Relaxed crystal structures

AuAlO2 (R-3m), relaxed in r2SCAN+rVV10:
{"group": "R-3m", "cell": {"a": 2.89, "c": 18.302}, "sites": [["Au", "3a", 0, 0, 0], ["Al", "3b", 0, 0, 0.5], ["O", "6c", 0, 0, 0.1151]]}

AuBSe2 (I-42d), relaxed in r2SCAN+rVV10:
{"group": "I-42d", "cell": {"a": 5.621, "c": 9.488}, "sites": [["Au", "4a", 0, 0, 0], ["B", "4b", 0, 0, 0.5], ["Se", "8d", 0.324, 0.25, 0.125]]}

AuAlO2 (P42/mmc), relaxed in r2SCAN+rVV10:
{"group": "P4_2/mmc", "cell": {"a": 3.017, "c": 11.878}, "sites": [["Au", "2c", 0, 0.5, 0], ["Al", "2e", 0, 0, 0.25], ["O", "4i", 0, 0.5, 0.1729]]}

AuAlO2 (Pna21), relaxed in r2SCAN+rVV10:
{"group": "Pna2_1", "cell": {"a": 5.979, "b": 6.453, "c": 5.623}, "sites": [["Au", "4a", 0.5605, 0.114, 0.5], ["Al", "4a", 0.0386, 0.1288, 0.086], ["O", "4a", 0.0244, 0.0795, 0.3961], ["O", "4a", 0.3252, 0.1884, 1.0266]]}
